Relaxed structures from a DFT study of the asymmetric 48.9° grain boundary (1 -4 0)/(-10 -2 7) (Σ51) in fcc Cu

They can include metastable forms and reference structures, such as a clean host or a free molecule. Learned potentials proposed many of the starting structures, and made any amorphous part.

A form of the boundary (Cu208), relaxed in r2SCAN:
208
Lattice="9.1162 0 0.0006 2.805 8.6739 0.0097 -0.9953 -2.9621 30.6005" pbc="T T T"
Cu 4.733 1.239 0.213
Cu 2.627 4.127 0.213
Cu 9.638 7.005 0.217
Cu 7.188 0.805 0.647
Cu 5.081 3.707 0.649
Cu 2.977 6.583 0.651
Cu 0.529 0.381 1.083
Cu 7.539 3.274 1.092
Cu 5.433 6.165 1.087
Cu 2.987 -0.037 1.515
Cu 9.997 2.847 1.528
Cu 7.881 5.736 1.531
Cu 8.231 8.21 1.943
Cu 3.341 2.434 1.957
Cu 10.336 5.302 1.971
Cu 5.78 2.003 2.369
Cu 3.675 4.885 2.399
Cu 10.688 7.769 2.377
Cu 8.247 1.562 2.811
Cu 6.122 4.472 2.831
Cu 4.035 7.351 2.814
Cu 1.613 1.143 3.244
Cu 8.58 4.021 3.276
Cu 6.473 6.959 3.271
Cu 4.043 0.744 3.707
Cu 1.949 3.591 3.714
Cu 8.913 6.522 3.683
Cu 6.472 0.297 4.097
Cu 2.265 6.082 4.128
Cu 4.392 3.181 4.17
Cu 8.958 -0.135 4.519
Cu 6.804 2.724 4.515
Cu 4.705 5.663 4.568
Cu 9.372 2.257 4.97
Cu 7.158 5.275 4.983
Cu 5.082 8.177 5.012
Cu 9.634 4.825 5.371
Cu 2.688 1.871 5.54
Cu 7.506 7.754 5.491
Cu 9.928 7.312 5.834
Cu 5.081 1.443 5.93
Cu 2.991 4.358 5.876
Cu 7.602 0.964 6.241
Cu 3.283 6.944 6.265
Cu 5.47 3.995 6.37
Cu 7.938 3.486 6.46
Cu 5.725 6.531 6.647
Cu 1.021 0.562 6.905
Cu 1.216 3.129 7.114
Cu 8.146 6.046 7.2
Cu 10.638 5.685 7.412
Cu 3.42 0.084 7.739
Cu 5.868 -0.277 7.772
Cu 3.746 2.648 7.752
Cu 6.275 2.206 7.865
Cu 4.009 5.33 7.882
Cu 8.249 -0.667 8.22
Cu 8.574 1.874 8.259
Cu 7.584 4.19 8.613
Cu 6.108 6.184 8.95
Cu 2.213 4.16 9.034
Cu 1.838 1.632 9.075
Cu 1.431 -0.873 9.195
Cu 5.342 3.82 9.367
Cu 9.397 5.827 9.448
Cu 5.03 1.252 9.614
Cu 9.271 3.335 10.05
Cu 7.755 7.529 10.034
Cu 3.864 5.524 10.241
Cu 8.879 0.774 10.3
Cu 3.472 2.897 10.589
Cu 11.193 7.085 10.622
Cu 3.106 0.389 10.79
Cu 7.016 2.525 10.766
Cu 7.378 5.038 10.785
Cu 6.675 0.095 11.299
Cu 1.767 4.675 11.346
Cu 5.656 6.694 11.351
Cu 1.437 2.098 11.664
Cu 5.275 4.211 11.834
Cu 9.132 6.322 11.91
Cu 1.074 -0.392 11.977
Cu 4.966 1.728 12.128
Cu 8.779 3.819 12.417
Cu 4.602 -0.717 12.551
Cu 3.525 5.902 12.599
Cu 8.402 1.355 12.678
Cu 3.181 3.425 12.992
Cu 8.074 -1.109 13.135
Cu 7.031 5.51 13.152
Cu 2.857 0.934 13.289
Cu 6.683 3.021 13.464
Cu 10.528 5.112 13.74
Cu 5.296 7.172 13.79
Cu 6.342 0.545 13.851
Cu 1.077 2.625 14.081
Cu 4.938 4.707 14.286
Cu 0.728 0.161 14.418
Cu 8.793 6.769 14.375
Cu 4.602 2.227 14.629
Cu 8.424 4.309 14.855
Cu 4.25 -0.244 15.022
Cu 3.179 6.387 14.998
Cu 8.085 1.83 15.165
Cu 2.843 3.915 15.438
Cu 7.749 -0.642 15.606
Cu 6.678 5.989 15.582
Cu 2.504 1.436 15.748
Cu 6.326 3.518 15.975
Cu 2.135 -1.024 16.229
Cu 10.2 5.585 16.185
Cu 5.99 1.038 16.318
Cu 9.851 3.12 16.523
Cu 5.632 -1.427 16.814
Cu 4.585 5.2 16.753
Cu 0.4 0.633 16.864
Cu 4.245 2.724 17.14
Cu 8.071 4.811 17.315
Cu 3.897 0.235 17.452
Cu 2.854 6.854 17.469
Cu 7.746 2.32 17.612
Cu 2.526 4.391 17.926
Cu 7.403 -0.157 18.005
Cu 6.326 6.462 18.053
Cu 2.149 1.926 18.187
Cu 5.962 4.018 18.476
Cu 9.854 6.137 18.627
Cu 1.796 -0.577 18.694
Cu 5.653 1.534 18.77
Cu 9.49 3.647 18.94
Cu 5.272 -0.948 19.253
Cu 9.161 1.07 19.258
Cu 4.253 5.65 19.305
Cu 3.55 0.707 19.819
Cu 3.912 3.22 19.838
Cu 7.822 5.356 19.813
Cu -0.265 -1.34 19.981
Cu 7.456 2.848 20.015
Cu 2.048 4.971 20.304
Cu 7.063 0.221 20.363
Cu 3.172 -1.784 20.57
Cu 1.657 2.41 20.554
Cu 5.897 4.493 20.989
Cu 1.531 -0.081 21.155
Cu 5.586 1.925 21.237
Cu 6.692 -2.055 21.399
Cu 9.09 4.113 21.529
Cu 8.715 1.586 21.569
Cu 4.82 -0.439 21.654
Cu 3.344 1.555 21.99
Cu 2.353 3.871 22.345
Cu 2.679 6.413 22.383
Cu 6.919 0.415 22.722
Cu 4.653 3.539 22.738
Cu 5.06 6.023 22.831
Cu 7.182 3.097 22.852
Cu 7.508 5.661 22.865
Cu 0.29 0.06 23.192
Cu 2.782 -0.3 23.404
Cu 9.712 2.617 23.49
Cu 9.907 5.184 23.699
Cu 5.202 -0.786 23.957
Cu 2.99 2.259 24.144
Cu 5.458 1.751 24.234
Cu 7.645 -1.199 24.339
Cu 3.325 4.781 24.363
Cu 7.937 1.387 24.728
Cu 5.847 4.302 24.674
Cu 0.999 -1.567 24.769
Cu 3.422 -2.009 25.113
Cu 8.24 3.874 25.064
Cu 1.294 0.92 25.233
Cu 5.846 -2.432 25.591
Cu 3.77 0.47 25.621
Cu 1.556 3.488 25.633
Cu 6.223 0.082 26.036
Cu 4.124 3.021 26.088
Cu 1.97 5.88 26.085
Cu 6.536 2.564 26.434
Cu 8.663 -0.336 26.476
Cu 4.456 5.448 26.506
Cu 2.015 -0.777 26.921
Cu 8.979 2.154 26.89
Cu 6.885 5.001 26.897
Cu 4.455 -1.214 27.333
Cu 2.348 1.724 27.328
Cu 9.315 4.603 27.36
Cu 6.893 -1.606 27.79
Cu 4.805 1.273 27.773
Cu 2.681 4.183 27.793
Cu 0.24 -2.024 28.227
Cu 7.253 0.861 28.205
Cu 5.148 3.742 28.235
Cu 0.592 0.443 28.633
Cu 7.587 3.312 28.647
Cu 2.697 -2.465 28.661
Cu 3.046 0.01 29.073
Cu 0.931 2.898 29.075
Cu 7.941 5.782 29.089
Cu 5.494 -0.42 29.517
Cu 3.389 2.471 29.512
Cu 10.399 5.365 29.521
Cu 7.95 -0.838 29.953
Cu 5.847 2.038 29.955
Cu 3.74 4.94 29.957
Cu 1.29 -1.26 30.387
Cu 8.3 1.618 30.39
Cu 6.194 4.506 30.391

A form of the boundary (Cu221), relaxed in r2SCAN:
221
Lattice="9.1162 0 -0.0028 2.805 8.6739 -0.0009 -3.2761 -0.5995 32.5345" pbc="T T T"
Cu 4.558 0 0
Cu 9.467 5.789 0.009
Cu 4.914 2.463 0.426
Cu 2.804 5.358 0.44
Cu 9.818 8.255 0.44
Cu 7.371 2.044 0.863
Cu 5.259 4.927 0.87
Cu 3.152 7.825 0.881
Cu 0.7 1.616 1.297
Cu 7.724 4.511 1.308
Cu 5.6 7.392 1.314
Cu 3.147 1.186 1.728
Cu 10.17 4.077 1.728
Cu 8.056 6.97 1.744
Cu 5.603 0.769 2.165
Cu 3.505 3.639 2.152
Cu 10.511 6.549 2.176
Cu 8.061 0.363 2.613
Cu 5.981 3.225 2.59
Cu 3.851 6.108 2.619
Cu 4.195 8.605 3.05
Cu 8.439 2.821 3.053
Cu 6.32 5.678 3.054
Cu 1.748 2.369 3.485
Cu 8.785 5.27 3.506
Cu 6.643 8.173 3.47
Cu 4.192 1.942 3.899
Cu 2.084 4.806 3.888
Cu 9.096 7.754 3.891
Cu 6.66 1.576 4.324
Cu 4.58 4.342 4.298
Cu 2.436 7.338 4.314
Cu 4.908 6.905 4.748
Cu 0.001 1.154 4.834
Cu 7.073 3.963 4.818
Cu 7.379 6.478 5.185
Cu 2.409 0.663 5.276
Cu 9.476 3.562 5.301
Cu 4.846 0.313 5.633
Cu 2.79 3.037 5.68
Cu 9.866 6.091 5.701
Cu 3.186 5.559 5.887
Cu 7.306 -0.059 5.968
Cu 5.311 2.651 6.13
Cu 5.643 5.174 6.353
Cu 3.419 8.035 6.502
Cu 7.772 2.298 6.727
Cu 8.081 4.892 7.044
Cu 5.936 7.618 6.956
Cu 1.001 1.735 7.188
Cu 8.402 7.389 7.234
Cu 1.444 4.358 7.354
Cu 3.5 1.281 7.582
Cu 3.914 3.969 7.626
Cu 5.97 1.073 8.08
Cu 2.884 6.251 8.103
Cu 6.349 3.642 8.227
Cu 10.615 8.201 8.21
Cu 5.41 5.933 8.586
Cu 9.486 6.041 8.843
Cu 4.324 8.221 8.827
Cu 2.212 2.785 9.034
Cu 8.893 3.456 8.958
Cu 7.367 7.714 9.361
Cu 4.592 2.535 9.47
Cu -0.235 1.099 9.597
Cu 3.629 4.838 9.844
Cu 7.366 5.21 9.893
Cu 2.189 7.123 10.244
Cu 3.077 0.764 10.277
Cu 6.981 2.55 10.309
Cu 6.597 0.129 10.522
Cu 1.431 4.672 10.547
Cu 5.487 6.825 10.771
Cu 1.239 2.273 11.108
Cu 5.434 4.264 11.171
Cu 9.015 6.466 11.26
Cu 1.01 -0.181 11.428
Cu 4.947 1.785 11.656
Cu 8.573 3.906 11.684
Cu 7.292 8.079 11.939
Cu 3.468 5.966 11.967
Cu 8.282 1.395 12.102
Cu 3.149 3.505 12.124
Cu 6.97 5.637 12.457
Cu 1.685 7.648 12.588
Cu 2.75 1.077 12.736
Cu 6.624 3.083 12.929
Cu 1.314 5.174 12.978
Cu 5.198 7.281 13.197
Cu 6.263 0.598 13.296
Cu 0.962 2.735 13.453
Cu 4.875 4.777 13.598
Cu 8.702 6.859 13.738
Cu 0.63 0.261 13.875
Cu 4.497 2.328 14.033
Cu 8.343 4.397 14.174
Cu 3.089 6.464 14.346
Cu 4.15 -0.141 14.445
Cu 8.003 1.911 14.61
Cu 2.746 3.993 14.688
Cu 6.598 6.072 14.909
Cu 1.341 8.125 15.046
Cu 2.387 1.533 15.173
Cu 6.251 3.601 15.36
Cu 0.986 5.66 15.456
Cu 4.842 7.742 15.633
Cu 5.9 1.132 15.747
Cu 0.636 3.201 15.899
Cu 4.496 5.265 16.053
Cu 8.35 7.34 16.194
Cu 0.285 0.734 16.339
Cu 4.139 2.81 16.481
Cu 7.999 4.873 16.634
Cu 2.735 6.943 16.787
Cu 3.793 0.332 16.9
Cu 7.649 2.414 17.077
Cu 2.384 4.474 17.174
Cu 6.248 6.541 17.36
Cu 7.294 -0.051 17.487
Cu 2.037 2.003 17.625
Cu 5.889 4.081 17.845
Cu 0.633 6.163 17.924
Cu 4.485 8.215 18.088
Cu 5.546 1.611 18.187
Cu 0.292 3.678 18.359
Cu 4.138 5.746 18.501
Cu 8.005 7.813 18.658
Cu -0.067 1.215 18.796
Cu 3.76 3.298 18.935
Cu 7.673 5.339 19.08
Cu 2.372 7.476 19.237
Cu 3.437 0.793 19.337
Cu 7.321 2.9 19.556
Cu 2.011 4.991 19.604
Cu 5.885 6.997 19.797
Cu 6.95 0.426 19.946
Cu 1.666 2.437 20.076
Cu 5.486 4.569 20.41
Cu 0.353 6.679 20.431
Cu 1.343 -0.004 20.595
Cu 5.167 2.108 20.566
Cu 0.062 4.168 20.85
Cu 3.688 6.289 20.878
Cu 7.625 8.255 21.106
Cu -0.38 1.608 21.274
Cu 3.201 3.81 21.362
Cu 7.397 5.801 21.425
Cu 3.148 1.25 21.763
Cu 7.204 3.403 21.987
Cu 2.038 7.945 22.012
Cu 1.654 5.524 22.224
Cu 6.446 0.951 22.289
Cu 5.558 7.311 22.256
Cu 1.269 2.865 22.641
Cu 5.006 3.237 22.689
Cu 8.87 6.975 22.936
Cu 4.043 5.539 23.063
Cu 1.268 0.36 23.172
Cu 6.424 5.289 23.499
Cu -0.258 4.618 23.575
Cu 4.311 -0.146 23.706
Cu -0.851 2.033 23.69
Cu 3.225 2.142 23.947
Cu -1.98 -0.126 24.324
Cu 2.287 4.432 24.306
Cu 5.751 1.823 24.43
Cu 2.665 7.001 24.453
Cu 4.721 4.106 24.907
Cu 5.135 6.793 24.952
Cu 7.191 3.716 25.18
Cu 0.233 0.685 25.3
Cu 7.634 6.34 25.345
Cu 0.554 3.183 25.49
Cu 2.699 0.456 25.578
Cu 0.863 5.776 25.807
Cu 5.216 0.039 26.032
Cu 2.992 2.9 26.18
Cu 3.324 5.424 26.403
Cu 5.449 2.515 26.647
Cu 1.329 8.133 26.566
Cu -1.231 1.983 26.833
Cu 5.845 5.037 26.853
Cu 3.789 7.761 26.9
Cu -0.841 4.512 27.232
Cu 1.256 1.596 27.348
Cu 6.226 7.412 27.257
Cu 1.563 4.111 27.715
Cu 8.634 6.921 27.699
Cu 3.727 1.17 27.785
Cu 6.199 0.736 28.22
Cu 4.055 3.732 28.235
Cu 1.975 6.498 28.21
Cu -0.461 0.321 28.643
Cu 6.551 3.269 28.646
Cu 4.443 6.132 28.634
Cu -0.15 2.804 29.028
Cu 6.887 5.705 29.048
Cu 1.992 -0.098 29.063
Cu 4.44 -0.531 29.484
Cu 2.315 2.396 29.48
Cu 0.196 5.254 29.481
Cu 4.784 1.967 29.915
Cu 2.655 4.849 29.943
Cu 0.574 7.711 29.92
Cu -1.876 1.526 30.358
Cu 5.13 4.435 30.382
Cu 3.032 7.305 30.369
Cu 0.58 1.104 30.789
Cu -1.535 3.997 30.806
Cu 5.488 6.888 30.806
Cu 3.035 0.682 31.219
Cu 0.911 3.564 31.225
Cu 7.936 6.458 31.237
Cu 5.484 0.249 31.652
Cu 3.376 3.147 31.663
Cu 1.265 6.03 31.67
Cu -1.183 -0.18 32.093
Cu 5.831 2.716 32.093
Cu 3.721 5.612 32.107
Cu -0.831 2.285 32.524
